Relaxed structures: I4/m Nb5Se4(100) on P213 CoSi(110)

3 cells of Nb5Se4(100) on 4 of CoSi(110), with [001] along [1-12]; the film is strained by +3.7% and +2.0% in the plane and −3.1% along its normal. The learned potential PET-MAD placed the film on the substrate, for up to three pairs of terminations. DFT then relaxed up to 6 Å on each side of the interface, with the rest of the substrate held and the rest of the film rigid, and the same atoms of each slab alone.

The interface (64 Co, 45 Nb, 36 Se and 64 Si atoms), relaxed in r2SCAN+rVV10:
209
Lattice="8.7518 6.1884 0 -8.7518 6.1884 0 0 0 40.96" pbc="T T F"
Si -6.101 6.063 6.555
Si -1.725 6.063 6.555
Si 2.651 6.063 6.555
Si 7.027 6.063 6.555
Si -2.636 3.649 7.113
Si 1.74 3.649 7.113
Co -3.891 5.526 7.129
Co 0.485 5.526 7.129
Co 4.861 5.526 7.129
Si -2.636 9.838 7.113
Si 1.74 9.838 7.113
Co 0.485 11.714 7.129
Co -0.487 3.165 7.771
Co 3.889 3.165 7.771
Co -0.487 9.353 7.771
Co 3.889 9.353 7.771
Co 1.746 1.526 7.943
Co -2.63 7.715 7.943
Co 1.746 7.715 7.943
Co 6.121 7.715 7.943
Si -0.402 1.011 8.448
Si -4.778 7.2 8.448
Si -0.402 7.2 8.448
Si 3.974 7.2 8.448
Co -6.1 5.308 8.69
Co -1.724 5.308 8.69
Co 2.652 5.308 8.69
Co 7.028 5.308 8.69
Si -3.966 4.651 9.201
Si 0.41 4.651 9.201
Si 4.786 4.651 9.201
Si 0.41 10.839 9.201
Si -1.781 3.07 9.564
Si 2.595 3.07 9.564
Si -1.781 9.258 9.564
Si 2.595 9.258 9.564
Si -6.975 6.781 10.137
Si -2.599 6.781 10.137
Si 1.777 6.781 10.137
Si 6.153 6.781 10.137
Co 0.465 2.43 10.161
Co -3.91 8.618 10.161
Co 0.465 8.618 10.161
Co 4.841 8.618 10.161
Co -4.842 6.191 10.809
Co -0.466 6.191 10.809
Co 3.909 6.192 10.809
Co 8.285 6.191 10.809
Co -2.649 4.641 11.057
Co 1.726 4.641 11.057
Co 6.102 4.641 11.057
Co 1.726 10.829 11.057
Co -1.725 2.203 11.695
Co 2.651 2.203 11.695
Si -4.786 4.063 11.683
Si -0.41 4.063 11.683
Si 3.966 4.063 11.683
Co -1.724 8.391 11.695
Co 2.651 8.391 11.695
Si -0.41 10.252 11.683
Si 0.41 1.547 12.26
Si -3.966 7.736 12.26
Si 0.41 7.736 12.26
Si 4.786 7.736 12.26
Si -6.154 6.188 12.648
Si -1.778 6.188 12.648
Si 2.598 6.188 12.648
Si 6.974 6.188 12.648
Si -2.603 3.668 13.235
Si 1.778 3.666 13.245
Co -3.92 5.548 13.226
Co 0.468 5.538 13.235
Co 4.833 5.548 13.211
Si -2.592 9.859 13.236
Si 1.769 9.865 13.249
Co 0.461 11.73 13.248
Co -0.441 3.092 13.867
Co 3.921 3.093 13.883
Co -0.458 9.287 13.884
Co 3.905 9.286 13.861
Co -2.655 7.735 14.141
Co 1.728 7.735 14.13
Co 6.118 7.735 14.131
Co 1.72 1.536 14.152
Co -1.722 5.287 14.746
Si 3.963 7.159 14.74
Si -0.397 0.968 14.825
Co -6.121 5.296 14.799
Co 2.654 5.279 14.803
Co 7.049 5.296 14.779
Si -0.402 7.149 14.768
Si -4.793 7.155 14.792
Si -3.959 4.666 15.326
Si 4.831 4.665 15.287
Si 0.408 4.642 15.368
Si 0.414 10.836 15.396
Si -1.754 3.112 15.716
Si 2.547 3.052 15.737
Si -1.771 9.246 15.76
Si 2.59 9.271 15.758
Co 4.816 8.665 16.222
Si -2.564 6.742 16.341
Co -3.941 8.625 16.345
Co 0.461 8.616 16.306
Co 0.468 2.4 16.371
Si 1.786 6.748 16.4
Si 6.205 6.782 16.371
Si -6.963 6.734 16.471
Co -0.438 6.197 16.919
Co 3.947 6.273 16.926
Co -4.817 6.194 16.957
Co 6.094 4.61 17.141
Co 8.319 6.158 17.069
Co -2.681 4.616 17.162
Co 1.66 4.613 17.244
Co 1.741 10.77 17.244
Si 3.846 4.184 17.503
Co -1.639 2.221 17.814
Si -4.769 4.124 17.793
Si -0.508 4.183 17.893
Co -1.621 8.293 17.911
Co 2.658 8.351 17.934
Si -0.415 10.195 17.88
Co 2.632 2.219 17.965
Si 4.896 7.892 18.295
Si -3.748 7.393 18.431
Si 0.487 7.61 18.41
Si 0.485 1.324 18.675
Se 6.282 5.208 19.415
Se 2.374 10.214 19.6
Se 3.918 3.286 19.674
Nb 3.722 6.019 19.656
Nb 1.092 3.644 19.841
Nb -1.894 1.533 20.108
Nb -2.34 8.955 20.107
Nb 0.051 11.592 20.218
Nb -6.11 7.201 20.364
Se -1.252 3.85 21.21
Se 1.579 5.917 21.209
Se 4.507 7.931 21.392
Nb 0.348 1.646 21.77
Nb 6.04 5.654 21.934
Nb 3.151 3.691 21.955
Se -3.894 7.525 22.211
Se -0.961 9.646 22.238
Se -6.896 5.547 22.316
Nb 0.687 4.196 23.12
Nb 3.527 6.182 23.139
Nb -2.234 2.067 23.15
Nb -6.214 7.77 23.625
Nb -3.344 9.742 23.632
Nb -0.478 11.893 23.635
Se -3.724 4.174 23.847
Se -0.836 6.268 23.858
Se 2.067 8.323 23.866
Se 0 2.039 24.562
Se 5.79 6.149 24.637
Se 2.886 4.064 24.683
Nb -6.235 4.652 24.726
Nb -3.372 6.731 24.699
Nb -0.453 8.797 24.699
Nb -1.509 4.118 25.373
Nb 1.408 6.181 25.373
Nb 4.325 8.243 25.373
Se -5.69 6.927 26.034
Se -2.772 8.99 26.034
Se 0.145 11.053 26.034
Nb -4.085 4.664 26.598
Nb -1.168 6.727 26.598
Nb 1.75 8.79 26.598
Se -2.481 2.403 27.163
Se 0.436 4.466 27.163
Se 3.353 6.529 27.163
Nb -6.659 5.209 27.824
Nb -3.741 7.272 27.824
Nb -0.824 9.335 27.824
Nb -1.901 4.676 28.497
Nb 1.016 6.738 28.497
Nb 3.933 8.801 28.497
Se 0.608 1.124 28.559
Se 3.525 3.187 28.559
Se 6.442 5.25 28.559
Se -4.415 5.129 29.336
Se -1.498 7.192 29.336
Se 1.419 9.255 29.336
Nb -1.915 1.601 29.519
Nb 1.002 3.664 29.519
Nb 3.919 5.727 29.519
Nb -5.885 7.215 30.084
Nb -2.968 9.278 30.084
Nb -0.051 11.341 30.084
Se -1.274 3.785 30.965
Se 1.644 5.848 30.965
Se 4.561 7.911 30.965
Nb 0.306 1.553 31.237
Nb 3.223 3.616 31.237
Nb 6.14 5.679 31.237
Se -6.945 5.621 32
Se -4.028 7.684 32
Se -1.111 9.747 32
Nb -2.088 1.847 32.704
Nb 0.829 3.909 32.704
Nb 3.747 5.972 32.704
Nb 2.269 1.874 33.179
Nb 5.186 3.937 33.179
Nb 8.103 6 33.179
Se -0.08 2.108 34.524
Se 2.837 4.17 34.524
Se 5.754 6.233 34.524

The strained slab of I4/m Nb5Se4(100) alone (45 Nb and 36 Se atoms), relaxed in r2SCAN+rVV10:
81
Lattice="8.7518 6.1884 0 -8.7518 6.1884 0 0 0 30.24" pbc="T T F"
Se 0.699 1.077 7.212
Se 3.618 3.136 7.201
Se 6.535 5.201 7.201
Nb -1.654 1.299 8.54
Nb 1.273 3.369 8.54
Nb 4.184 5.427 8.533
Nb -6.063 7.552 9.024
Nb -3.15 9.614 9.02
Nb -0.236 11.673 9.024
Se -1.199 3.762 9.685
Se 1.717 5.828 9.684
Se 4.631 7.889 9.682
Nb 0.317 1.617 10.476
Nb 3.24 3.684 10.479
Nb 6.145 5.739 10.479
Se -6.843 5.55 10.763
Se -3.925 7.613 10.767
Se -1.008 9.675 10.766
Nb -2.256 2.14 11.617
Nb 0.684 4.22 11.617
Nb 3.591 6.275 11.619
Nb -6.206 7.739 12.209
Nb -3.283 9.802 12.211
Nb -0.369 11.868 12.209
Se -3.702 4.211 12.411
Se -0.781 6.274 12.409
Se 2.132 8.341 12.412
Se -0.005 2.065 13.163
Se 2.916 4.123 13.171
Se 5.834 6.186 13.172
Nb -6.24 4.71 13.255
Nb -3.318 6.771 13.258
Nb -0.407 8.832 13.257
Nb -1.468 4.147 13.934
Nb 1.449 6.21 13.934
Nb 4.367 8.273 13.934
Se -5.648 6.956 14.595
Se -2.731 9.019 14.595
Se 0.186 11.082 14.595
Nb -4.043 4.694 15.159
Nb -1.126 6.756 15.159
Nb 1.791 8.819 15.159
Se -2.44 2.433 15.725
Se 0.477 4.495 15.725
Se 3.395 6.558 15.725
Nb -6.617 5.239 16.385
Nb -3.7 7.302 16.385
Nb -0.783 9.364 16.385
Se 0.649 1.153 17.12
Se 3.567 3.216 17.12
Nb -1.86 4.705 17.058
Se 6.484 5.279 17.12
Nb 1.057 6.768 17.058
Nb 3.975 8.831 17.058
Se -4.374 5.159 17.897
Se -1.457 7.222 17.897
Se 1.461 9.284 17.897
Nb -1.874 1.63 18.08
Nb 1.043 3.693 18.08
Nb 3.961 5.756 18.08
Nb -5.844 7.245 18.645
Nb -2.927 9.307 18.645
Nb -0.009 11.37 18.645
Se -1.232 3.815 19.526
Se 1.685 5.878 19.526
Se 4.602 7.94 19.526
Nb 0.347 1.583 19.798
Nb 3.264 3.646 19.798
Nb 6.181 5.708 19.798
Se -6.904 5.651 20.561
Se -3.986 7.713 20.561
Se -1.069 9.776 20.561
Nb -2.047 1.876 21.265
Nb 0.871 3.939 21.265
Nb 3.788 6.002 21.265
Nb 2.31 1.903 21.74
Nb 5.227 3.966 21.74
Nb 8.144 6.029 21.74
Se -0.039 2.137 23.085
Se 2.878 4.2 23.085
Se 5.796 6.263 23.085
